Relaxed crystal structures

Hf2CuSb3 (P-4m2), relaxed in PBE:
{"group": "P-4m2", "cell": {"a": 3.925, "c": 8.564}, "sites": [["Hf", "2g", 0, 0.5, 0.2617], ["Cu", "1a", 0, 0, 0], ["Sb", "1b", 0.5, 0.5, 0], ["Sb", "2g", 0, 0.5, 0.6226]]}

Hf2GaSb3 (P-4m2), relaxed in PBE:
{"group": "P-4m2", "cell": {"a": 3.938, "c": 8.697}, "sites": [["Hf", "2g", 0, 0.5, 0.2606], ["Ga", "1a", 0, 0, 0], ["Sb", "1b", 0.5, 0.5, 0], ["Sb", "2g", 0, 0.5, 0.6153]]}

LiMgHf2Sb2 (P-4m2), relaxed in PBE:
{"group": "P-4m2", "cell": {"a": 3.988, "c": 7.982}, "sites": [["Hf", "2g", 0, 0.5, 0.3676], ["Li", "1a", 0, 0, 0], ["Mg", "1b", 0.5, 0.5, 0], ["Sb", "2g", 0, 0.5, 0.7352]]}

LiMgHf2Sn2 (P-4m2), relaxed in PBE:
{"group": "P-4m2", "cell": {"a": 3.991, "c": 7.964}, "sites": [["Hf", "2g", 0, 0.5, 0.3816], ["Li", "1a", 0, 0, 0], ["Mg", "1b", 0.5, 0.5, 0], ["Sn", "2g", 0, 0.5, 0.7455]]}

Y2Hf2HO (P-4m2), relaxed in PBE:
{"group": "P-4m2", "cell": {"a": 3.464, "c": 10.122}, "sites": [["Y", "2g", 0, 0.5, 0.1337], ["O", "1a", 0, 0, 0], ["H", "1b", 0.5, 0.5, 0], ["Hf", "2g", 0, 0.5, 0.5929]]}

Sc2Hf2HO (P-4m2), relaxed in PBE:
{"group": "P-4m2", "cell": {"a": 3.296, "c": 9.718}, "sites": [["Sc", "2g", 0, 0.5, 0.1243], ["O", "1a", 0, 0, 0], ["H", "1b", 0.5, 0.5, 0], ["Hf", "2g", 0, 0.5, 0.6032]]}

LiMgHf2Ge2 (P-4m2), relaxed in PBE:
{"group": "P-4m2", "cell": {"a": 3.809, "c": 7.428}, "sites": [["Hf", "2g", 0, 0.5, 0.3701], ["Li", "1a", 0, 0, 0], ["Mg", "1b", 0.5, 0.5, 0], ["Ge", "2g", 0, 0.5, 0.7401]]}

LiHfGe (P4/nmm), relaxed in PBE:
{"group": "P4/nmm", "origin": 2, "cell": {"a": 3.752, "c": 7.363}, "sites": [["Li", "2a", 0.75, 0.25, 0], ["Hf", "2c", 0.25, 0.25, 0.3703], ["Ge", "2c", 0.25, 0.25, 0.7467]]}

NaLiHf2Ge2 (P-4m2), relaxed in PBE:
{"group": "P-4m2", "cell": {"a": 3.8, "c": 7.9}, "sites": [["Hf", "2g", 0, 0.5, 0.38], ["Li", "1a", 0, 0, 0], ["Na", "1b", 0.5, 0.5, 0], ["Ge", "2g", 0, 0.5, 0.7271]]}

LiScHf2Ge2 (P-4m2), relaxed in PBE:
{"group": "P-4m2", "cell": {"a": 3.853, "c": 7.489}, "sites": [["Hf", "2g", 0, 0.5, 0.3639], ["Li", "1a", 0, 0, 0], ["Sc", "1b", 0.5, 0.5, 0], ["Ge", "2g", 0, 0.5, 0.7347]]}

LiMgHf2Al2 (P-4m2), relaxed in PBE:
{"group": "P-4m2", "cell": {"a": 3.844, "c": 7.826}, "sites": [["Hf", "2g", 0, 0.5, 0.3811], ["Li", "1a", 0, 0, 0], ["Mg", "1b", 0.5, 0.5, 0], ["Al", "2g", 0, 0.5, 0.7387]]}

LiMgHf2Si2 (P-4m2), relaxed in PBE:
{"group": "P-4m2", "cell": {"a": 3.764, "c": 7.338}, "sites": [["Hf", "2g", 0, 0.5, 0.3679], ["Li", "1a", 0, 0, 0], ["Mg", "1b", 0.5, 0.5, 0], ["Si", "2g", 0, 0.5, 0.7362]]}

LiCaHf2Sn2 (P-4m2), relaxed in PBE:
{"group": "P-4m2", "cell": {"a": 4.068, "c": 8.445}, "sites": [["Hf", "2g", 0, 0.5, 0.3887], ["Li", "1a", 0, 0, 0], ["Ca", "1b", 0.5, 0.5, 0], ["Sn", "2g", 0, 0.5, 0.7306]]}

CaHf2Ge2H (P-4m2), relaxed in PBE:
{"group": "P-4m2", "cell": {"a": 3.662, "c": 9.123}, "sites": [["Hf", "2g", 0, 0.5, 0.3936], ["H", "1a", 0, 0, 0], ["Ca", "1b", 0.5, 0.5, 0], ["Ge", "2g", 0, 0.5, 0.699]]}
